Relaxed structures: Fm-3m SrO(100) on Fm-3m ZrO2(111)

5 cells of SrO(100) on 6 of ZrO2(111), with [011] along [10-1]; the film is strained by +2.5% and −1.3% in the plane and −0.1% along its normal. The learned potential PET-MAD placed the film on the substrate, for up to three pairs of terminations. DFT then relaxed up to 6 Å on each side of the interface, with the rest of the substrate held and the rest of the film rigid, and the same atoms of each slab alone.

The interface (119 O, 35 Sr and 42 Zr atoms), relaxed in r2SCAN+rVV10:
196
Lattice="3.5926 0 0 0 18.6677 0 0 0 50.4" pbc="T T F"
O 0.003 2.074 6.558
O 1.799 5.186 6.558
O 0.003 8.297 6.558
O 1.799 11.408 6.558
O 0.003 14.52 6.558
O 1.799 17.631 6.558
Zr 1.795 3.103 7.352
Zr 3.591 6.214 7.352
Zr 1.795 9.326 7.352
Zr 3.591 12.437 7.352
Zr 1.795 15.548 7.352
Zr 3.591 18.66 7.352
O 1.798 1.035 8.092
O 0.002 4.146 8.092
O 1.798 7.258 8.092
O 0.002 10.369 8.092
O 1.798 13.48 8.092
O 0.002 16.591 8.092
O 1.797 3.109 9.5
O 0.001 6.221 9.5
O 1.797 9.332 9.5
O 0.001 12.443 9.5
O 1.797 15.554 9.5
O 0.001 18.666 9.5
Zr 1.792 1.035 10.245
Zr 3.588 4.146 10.245
Zr 1.792 7.257 10.245
Zr 3.588 10.369 10.245
Zr 1.792 13.48 10.245
Zr 3.588 16.591 10.245
O 0.001 2.072 10.974
O 1.797 5.184 10.974
O 0.001 8.295 10.974
O 1.797 11.406 10.974
O 0.001 14.518 10.974
O 1.797 17.629 10.974
O 1.796 1.037 12.444
O 0 4.148 12.444
O 1.796 7.26 12.444
O 0 10.371 12.444
O 1.796 13.482 12.444
O 0 16.593 12.444
Zr 0 2.074 13.178
Zr 1.796 5.186 13.178
Zr 0 8.297 13.178
Zr 1.796 11.408 13.178
Zr 0 14.519 13.178
Zr 1.796 17.631 13.178
O 0 0 13.911
O 1.796 3.111 13.911
O 0 6.223 13.911
O 1.796 9.334 13.911
O 0 12.445 13.911
O 1.796 15.556 13.911
O 0 2.074 15.378
O 1.796 5.186 15.378
O 0 8.297 15.378
O 1.796 11.408 15.378
O 0 14.519 15.378
O 1.796 17.631 15.378
Zr 0 0 16.111
Zr 1.796 3.111 16.111
Zr 0 6.223 16.111
Zr 1.796 9.334 16.111
Zr 0 12.445 16.111
Zr 1.796 15.556 16.111
O 1.796 1.037 16.844
O 0 4.148 16.844
O 1.796 7.26 16.844
O 0 10.371 16.844
O 1.796 13.482 16.844
O 0 16.593 16.844
O 0 0 18.311
O 1.796 3.111 18.311
O 0 6.223 18.311
O 1.796 9.334 18.311
O 0 12.445 18.311
O 1.796 15.556 18.311
Zr 1.796 1.037 19.044
Zr 0 4.148 19.044
Zr 1.796 7.26 19.044
Zr 0 10.371 19.044
Zr 1.796 13.482 19.044
Zr 0 16.593 19.044
O 0 2.074 19.778
O 1.796 5.186 19.778
O 0 8.297 19.778
O 1.796 11.408 19.778
O 0 14.519 19.778
O 1.796 17.631 19.778
O 1.776 7.252 21.235
O 3.579 10.342 21.202
O 0.005 16.563 21.238
O 1.823 1.028 21.259
O 0.018 4.146 21.254
O 1.787 13.567 21.298
Zr 3.575 8.266 21.939
Zr 1.776 11.392 21.937
Zr 0.046 2.036 22.049
Zr 1.785 5.15 21.974
Zr 3.59 14.573 21.974
Zr 1.821 17.706 22.017
O 3.565 12.371 22.65
O 1.865 3.083 22.694
O 3.549 6.227 22.71
O 1.781 9.341 22.669
O 1.806 15.691 22.844
O 0.024 18.624 22.759
O 1.708 5.194 24.12
O 3.575 8.321 24.083
O 1.76 11.399 24.099
O 0.029 14.386 24.089
O 0.107 2.274 24.201
O 1.841 17.627 24.692
Zr 1.782 9.316 24.779
Zr 3.544 12.368 24.789
Zr 1.977 3.109 24.872
Zr 3.529 6.241 24.856
Zr 1.79 15.456 24.914
O 3.508 10.336 25.648
Zr 0.085 18.477 25.616
O 1.805 7.344 25.668
O 1.874 13.357 25.756
O 1.945 1.294 25.9
O 3.347 4.438 25.883
O 0.01 16.177 25.884
O 0.189 18.353 27.544
Sr 2.423 5.206 28.329
Sr 2.632 16.052 28.331
Sr 2.377 1.668 28.365
Sr 2.51 8.842 28.396
Sr 2.458 12.49 28.376
O 0.609 3.267 28.596
O 0.595 6.983 28.558
O 0.739 10.736 28.589
O 0.779 14.481 28.591
O 2.458 1.297 30.927
O 2.5 16.417 30.876
Sr 0.651 3.329 31
O 2.455 5.101 31.008
Sr 0.677 6.995 30.983
O 2.483 8.853 30.984
Sr 0.69 10.698 30.997
O 2.498 12.622 30.998
Sr 0.716 14.399 30.997
Sr 0.676 18.202 31.04
Sr 2.483 1.389 33.552
O 0.687 3.256 33.552
Sr 2.483 5.123 33.552
O 0.687 6.99 33.552
Sr 2.483 8.857 33.552
O 0.687 10.723 33.552
Sr 2.483 12.59 33.552
O 0.687 14.457 33.552
Sr 2.483 16.324 33.552
O 0.687 18.19 33.552
O 2.483 1.389 36.123
Sr 0.687 3.256 36.123
O 2.483 5.123 36.123
Sr 0.687 6.99 36.123
O 2.483 8.857 36.123
Sr 0.687 10.723 36.123
O 2.483 12.59 36.123
Sr 0.687 14.457 36.123
O 2.483 16.324 36.123
Sr 0.687 18.19 36.123
Sr 2.483 1.389 38.694
O 0.687 3.256 38.694
Sr 2.483 5.123 38.694
O 0.687 6.99 38.694
Sr 2.483 8.857 38.694
O 0.687 10.723 38.694
Sr 2.483 12.59 38.694
O 0.687 14.457 38.694
Sr 2.483 16.324 38.694
O 0.687 18.19 38.694
O 2.481 1.39 41.266
Sr 0.688 3.258 41.266
O 2.481 5.123 41.266
Sr 0.688 6.992 41.266
O 2.481 8.857 41.266
Sr 0.688 10.725 41.266
O 2.481 12.59 41.266
Sr 0.688 14.459 41.266
O 2.481 16.324 41.266
Sr 0.688 18.192 41.266
O 0.685 3.251 43.737
O 0.685 6.984 43.737
O 0.685 10.718 43.737
O 0.685 14.451 43.737
O 0.685 18.185 43.737
Sr 2.482 1.389 43.804
Sr 2.482 5.123 43.804
Sr 2.482 8.856 43.804
Sr 2.482 12.59 43.804
Sr 2.482 16.323 43.804

The strained slab of Fm-3m SrO(100) alone (35 O and 35 Sr atoms), relaxed in r2SCAN+rVV10:
70
Lattice="3.5926 0 0 0 18.6677 0 0 0 28.8" pbc="T T F"
Sr 2.606 1.337 6.734
Sr 2.606 5.07 6.734
Sr 2.606 8.804 6.734
Sr 2.606 12.537 6.734
Sr 2.606 16.271 6.734
O 0.809 3.201 6.791
O 0.809 6.935 6.791
O 0.809 10.668 6.791
O 0.809 14.402 6.791
O 0.809 18.136 6.791
O 2.606 1.337 9.243
O 2.606 5.07 9.243
O 2.606 8.804 9.243
O 2.606 12.537 9.243
O 2.606 16.271 9.243
Sr 0.81 3.203 9.268
Sr 0.81 6.937 9.268
Sr 0.81 10.67 9.268
Sr 0.81 14.404 9.268
Sr 0.81 18.137 9.268
Sr 2.607 1.337 11.829
O 0.811 3.203 11.829
Sr 2.607 5.07 11.829
O 0.811 6.937 11.829
Sr 2.607 8.804 11.829
O 0.811 10.671 11.829
Sr 2.607 12.537 11.829
O 0.811 14.404 11.829
Sr 2.607 16.271 11.829
O 0.811 18.138 11.829
O 2.607 1.337 14.4
Sr 0.811 3.203 14.4
O 2.607 5.07 14.4
Sr 0.811 6.937 14.4
O 2.607 8.804 14.4
Sr 0.811 10.671 14.4
O 2.607 12.537 14.4
Sr 0.811 14.404 14.4
O 2.607 16.271 14.4
Sr 0.811 18.138 14.4
Sr 2.607 1.337 16.971
O 0.811 3.203 16.971
Sr 2.607 5.07 16.971
O 0.811 6.937 16.971
Sr 2.607 8.804 16.971
O 0.811 10.671 16.971
Sr 2.607 12.537 16.971
O 0.811 14.404 16.971
Sr 2.607 16.271 16.971
O 0.811 18.138 16.971
O 2.605 1.337 19.543
Sr 0.812 3.205 19.543
O 2.605 5.071 19.543
Sr 0.812 6.939 19.543
O 2.605 8.804 19.543
Sr 0.812 10.672 19.543
O 2.605 12.538 19.543
Sr 0.812 14.406 19.543
O 2.605 16.271 19.543
Sr 0.812 18.14 19.543
O 0.809 3.198 22.014
O 0.809 6.932 22.014
O 0.809 10.665 22.014
O 0.809 14.399 22.014
O 0.809 18.132 22.014
Sr 2.606 1.337 22.081
Sr 2.606 5.07 22.081
Sr 2.606 8.804 22.081
Sr 2.606 12.537 22.081
Sr 2.606 16.271 22.081
